Relaxed surfaces of Fe3Ni (Pm-3m)

Miller indices refer to the conventional cell with roughly a = 3.6 Å. A slab's termination, or an adsorbate's site, needn't be the most stable one. Unless it was free, the lattice is the bulk crystal's, which may come from another functional.

A (111) slab (15 Fe and 5 Ni atoms, net moment 46.7 μB), relaxed in r2SCAN:
20
Lattice="5.09 0 0 2.545 4.4081 0 0 0 22.452" pbc="T T F"
Fe 3.825 2.208 7.061
Fe 6.355 2.208 7.061
Fe 5.09 4.4 7.061
Ni 0 0 7.157
Ni 5.09 2.939 9.128
Fe 1.285 0.742 9.167
Fe 3.805 0.742 9.167
Fe 2.545 2.924 9.167
Ni 2.545 1.469 11.226
Fe 5.09 1.469 11.226
Fe 3.818 3.673 11.226
Fe 6.363 3.673 11.226
Ni 0 0 13.324
Fe 2.545 0.015 13.285
Fe 1.285 2.197 13.285
Fe 3.805 2.197 13.285
Ni 5.09 2.939 15.295
Fe 1.265 0.731 15.391
Fe 3.825 0.731 15.391
Fe 2.545 2.947 15.391

A (110) slab (15 Fe and 5 Ni atoms, net moment 46.9 μB), relaxed in r2SCAN with the first 8 atoms held:
20
Lattice="3.5992 0 0 0 5.09 0 0 0 25.5925" pbc="T T F"
Fe 1.8 1.273 10.888
Fe 1.8 3.818 10.888
Ni 0 0 12.16
Fe 0 2.545 12.16
Fe 1.8 1.273 13.433
Fe 1.8 3.818 13.433
Fe 0 0 14.705
Ni 0 2.545 14.705
Fe 0 2.545 7.061
Ni 0 0 7.266
Fe 1.8 1.307 8.291
Fe 1.8 3.783 8.291
Fe 0 0 9.647
Ni 0 2.545 9.595
Fe 1.8 1.26 15.945
Fe 1.8 3.83 15.945
Fe 0 2.545 17.163
Ni 0 0 17.347
Fe 1.8 1.285 18.343
Fe 1.8 3.805 18.343

A (100) slab (9 Fe and 3 Ni atoms, net moment 28.4 μB), relaxed in r2SCAN with the first 4 atoms held:
12
Lattice="3.5992 0 0 0 3.5992 0 0 0 23.138" pbc="T T F"
Fe 1.8 0 10.669
Fe 0 1.8 10.669
Ni 0 0 12.469
Fe 1.8 1.8 12.469
Fe 1.8 0 7.082
Fe 0 1.8 7.082
Ni 0 0 8.879
Fe 1.8 1.8 8.86
Fe 1.8 0 14.294
Fe 0 1.8 14.294
Ni 0 0 15.991
Fe 1.8 1.8 16.147

A (221) slab (54 Fe and 18 Ni atoms, net moment 168.6 μB), relaxed in r2SCAN:
72
Lattice="5.09 0 0 0 15.27 0 0 0 24.9376" pbc="T T F"
Fe 1.26 1.155 7.41
Fe 3.83 1.155 7.41
Fe 2.545 6.764 7.555
Ni 0 6.648 7.715
Fe 0 14.285 7.879
Ni 2.545 14.338 7.937
Fe 1.308 4.597 8.172
Fe 3.782 4.597 8.172
Fe 1.269 12.208 8.313
Fe 3.821 12.208 8.313
Fe 2.545 10.065 8.689
Ni 0 10.112 8.815
Ni 2.545 2.581 8.894
Fe 0 2.617 8.993
Fe 1.283 8.04 9.264
Fe 3.807 8.04 9.264
Fe 1.268 0.461 9.679
Fe 3.822 0.461 9.679
Ni 2.545 5.931 9.928
Fe 0 5.924 9.998
Fe 2.545 13.541 10.187
Ni 0 13.552 10.166
Fe 1.28 11.381 10.613
Fe 3.81 11.381 10.613
Fe 1.281 3.877 10.697
Fe 3.809 3.877 10.697
Fe 0 9.196 11.122
Ni 2.545 9.247 11.109
Ni 0 1.785 11.412
Fe 2.545 1.823 11.42
Fe 1.277 7.135 11.744
Fe 3.813 7.135 11.744
Fe 1.269 14.911 12.01
Fe 3.821 14.911 12.01
Ni 0 5.09 12.469
Fe 2.545 5.09 12.469
Fe 0 12.725 12.469
Ni 2.545 12.725 12.469
Fe 1.269 10.539 12.928
Fe 3.821 10.539 12.928
Fe 1.277 3.045 13.194
Fe 3.813 3.045 13.194
Ni 0 8.395 13.525
Fe 2.545 8.357 13.517
Ni 2.545 0.933 13.829
Fe 0 0.984 13.816
Fe 1.281 6.303 14.24
Fe 3.809 6.303 14.24
Fe 1.28 14.069 14.325
Fe 3.81 14.069 14.325
Ni 0 11.898 14.772
Fe 2.545 11.909 14.751
Fe 0 4.256 14.94
Ni 2.545 4.249 15.01
Fe 1.268 9.719 15.259
Fe 3.822 9.719 15.259
Fe 1.283 2.14 15.673
Fe 3.807 2.14 15.673
Fe 0 7.563 15.945
Ni 2.545 7.599 16.044
Ni 0 0.068 16.123
Fe 2.545 0.115 16.248
Fe 1.269 13.242 16.625
Fe 3.821 13.242 16.625
Fe 1.308 5.583 16.766
Fe 3.782 5.583 16.766
Ni 2.545 11.113 17.001
Fe 0 11.165 17.059
Ni 0 3.532 17.223
Fe 2.545 3.416 17.382
Fe 1.26 9.025 17.527
Fe 3.83 9.025 17.527
